Relaxed point defects in Na2SiO3 (Cmc21)

Each is one defect in a periodic cell, named by the atoms that it adds and removes. Nearby atoms may have rearranged, and its site needn't be the most stable one. Unless it was free, the lattice is the bulk crystal's, which may come from another functional.

One O vacancy (Na24O35Si12), relaxed in r2SCAN:
71
Lattice="5.2565 9.0966 0 0 18.1932 0 0 6.0644 9.5887" pbc="T T T"
O 3.903 19.485 -0.001
Na 1.773 8.131 0.061
Na 3.556 11.146 0.08
Na 1.764 14.192 0.07
Na 3.547 17.216 0.063
Na 3.544 23.309 0.067
Si 0.028 5.113 0.25
Si 0.016 11.181 0.261
Si 0.036 17.254 0.261
O 0.033 5.555 1.872
O 0.015 11.615 1.886
O 0.039 17.699 1.875
O 1.391 7.835 2.369
O 3.961 10.875 2.388
O 1.384 13.887 2.374
O 3.917 16.914 2.377
O 3.907 22.99 2.377
Na 1.801 10.098 2.459
Na 3.542 13.123 2.462
Na 1.755 16.154 2.465
Na 3.56 19.155 2.466
Na 1.755 22.244 2.467
Na 3.563 25.288 2.465
Si 0.032 7.037 2.645
Si 0.152 19.255 2.601
Si 0.017 13.103 2.65
O 0.043 6.599 4.267
O 0.013 12.673 4.276
O 0.099 18.752 4.26
Na 1.776 8.145 4.849
O 1.386 10.404 4.768
Na 3.577 11.145 4.825
O 3.924 13.429 4.77
O 1.4 16.442 4.78
O 3.907 19.493 4.759
O 1.399 22.513 4.764
O 3.931 25.588 4.77
Na 1.769 14.186 4.858
Na 3.544 17.215 4.857
Na 3.55 23.319 4.859
Si 0.035 5.116 5.038
Si 0.017 11.188 5.039
Si 0.052 17.273 5.029
Na 1.764 20.264 4.973
O 0.045 5.553 6.66
O 0.008 11.617 6.666
O 0.052 17.697 6.666
O 1.395 7.836 7.16
Na 1.772 10.111 7.232
O 1.397 13.879 7.168
Na 1.766 16.149 7.25
O 3.921 16.916 7.159
O 1.399 19.966 7.219
O 3.924 22.997 7.173
Na 3.564 25.264 7.238
O 3.925 29.056 7.165
Na 3.556 13.125 7.25
Na 3.549 19.172 7.274
Na 1.77 22.234 7.28
Si 0.033 7.034 7.431
Si 0.027 13.098 7.44
Si 0.029 19.168 7.454
O 0.039 6.598 9.051
O 0.031 12.656 9.063
O 0.003 18.724 9.076
O 1.394 10.382 9.572
O 3.925 13.434 9.564
O 1.382 16.458 9.569
O 3.92 19.483 9.569
O 1.398 22.521 9.568
Na 1.764 26.327 9.556
